Relaxed structures: C2/m Al2O3(100) on Pnnm OsAs2(010)

1 cell of Al2O3(100) on 1 of OsAs2(010), with [010] along [001]; the film is strained by +4.3% and −3.5% in the plane and +0.1% along its normal. The learned potential PET-MAD placed the film on the substrate, for up to three pairs of terminations. DFT then relaxed up to 6 Å on each side of the interface, with the rest of the substrate held and the rest of the film rigid, and the same atoms of each slab alone.

The interface (16 Al, 16 As, 24 O and 8 Os atoms), relaxed in r2SCAN+rVV10:
64
Lattice="3.0274 0 0 0 5.4111 0 0 0 60.48" pbc="T T F"
As 3.026 4.473 6.748
Os 1.51 2.79 7.764
As 0.002 0.958 8.448
As 1.516 3.623 9.937
Os 0.001 0.006 10.744
As 1.515 1.75 11.579
As 0 4.488 13.003
Os 1.514 2.706 13.832
As 0 0.923 14.66
As 1.514 3.629 16.101
Os 0 0 16.93
As 1.514 1.782 17.759
As 0 4.488 19.199
Os 1.514 2.706 20.028
As 0 0.923 20.857
As 1.514 3.629 22.298
Os 0 0 23.127
As 1.514 1.782 23.955
As 0.001 4.473 25.391
Os 1.514 2.709 26.222
As 0.001 0.928 27.037
As 1.515 3.649 28.516
Os 0.001 0.084 29.202
As 1.515 1.793 30.172
O 0.002 0.821 32.721
O 0.002 3.238 32.743
Al 1.516 2.039 32.888
Al 0.002 4.741 33.648
O 1.516 4.766 34.596
O 1.516 2.011 34.727
Al 0.002 2.038 35.642
O 0.003 3.543 36.493
Al 1.516 4.655 36.473
O 0.003 0.585 36.643
O 1.515 4.844 38.377
Al 0.002 0.777 38.544
O 1.515 1.891 38.551
Al 1.515 3.401 39.402
O 0.001 3.447 40.328
O 0.002 0.628 40.404
Al 1.516 0.672 41.331
O 1.514 2.183 42.179
Al 0 3.297 42.189
O 1.516 4.64 42.356
O 0.001 3.469 44.086
O 0.002 0.516 44.26
Al 1.515 4.814 44.253
Al 0.001 2.026 45.11
O 1.514 2.072 46.037
O 1.516 4.664 46.113
Al 0.002 4.709 47.039
O 0.001 0.809 47.888
Al 1.514 1.922 47.898
O 0.002 3.266 48.065
O 1.515 2.11 49.789
O 1.515 4.549 49.936
Al 0.001 3.442 49.98
Al 1.515 0.649 50.768
O 0.001 0.681 51.675
O 0.002 3.336 51.869
Al 1.516 3.358 52.835
Al 0.001 0.663 53.492
O 1.514 1.841 53.731
O 1.515 4.886 53.707

The strained slab of C2/m Al2O3(100) alone (16 Al and 24 O atoms), relaxed in r2SCAN+rVV10:
40
Lattice="3.0274 0 0 0 5.4111 0 0 0 34.56" pbc="T T F"
O 0.003 0.863 6.77
O 0.004 3.236 6.795
Al 1.517 2.046 7.005
Al 0.004 4.761 7.668
O 1.517 4.784 8.63
O 1.517 2.028 8.819
Al 0.003 2.06 9.725
Al 1.517 4.678 10.523
O 0.003 3.571 10.554
O 0.003 0.6 10.705
O 1.517 4.856 12.437
Al 0.003 0.789 12.603
O 1.517 1.903 12.611
Al 1.516 3.412 13.461
O 0.003 3.458 14.388
O 0.004 0.639 14.463
Al 1.517 0.684 15.39
O 1.516 2.195 16.238
Al 0.002 3.308 16.249
O 1.517 4.652 16.415
O 0.003 3.481 18.145
O 0.004 0.528 18.319
Al 1.517 4.825 18.312
Al 0.003 2.038 19.17
O 1.516 2.083 20.096
O 1.517 4.676 20.172
Al 0.004 4.72 21.099
O 0.003 0.82 21.947
Al 1.516 1.933 21.958
O 0.004 3.277 22.124
O 1.516 2.121 23.848
Al 0.003 3.454 24.04
O 1.517 4.561 23.996
Al 1.517 0.661 24.828
O 0.003 0.693 25.734
O 0.004 3.347 25.928
Al 1.518 3.37 26.895
Al 0.003 0.674 27.552
O 1.516 1.853 27.791
O 1.517 4.898 27.766
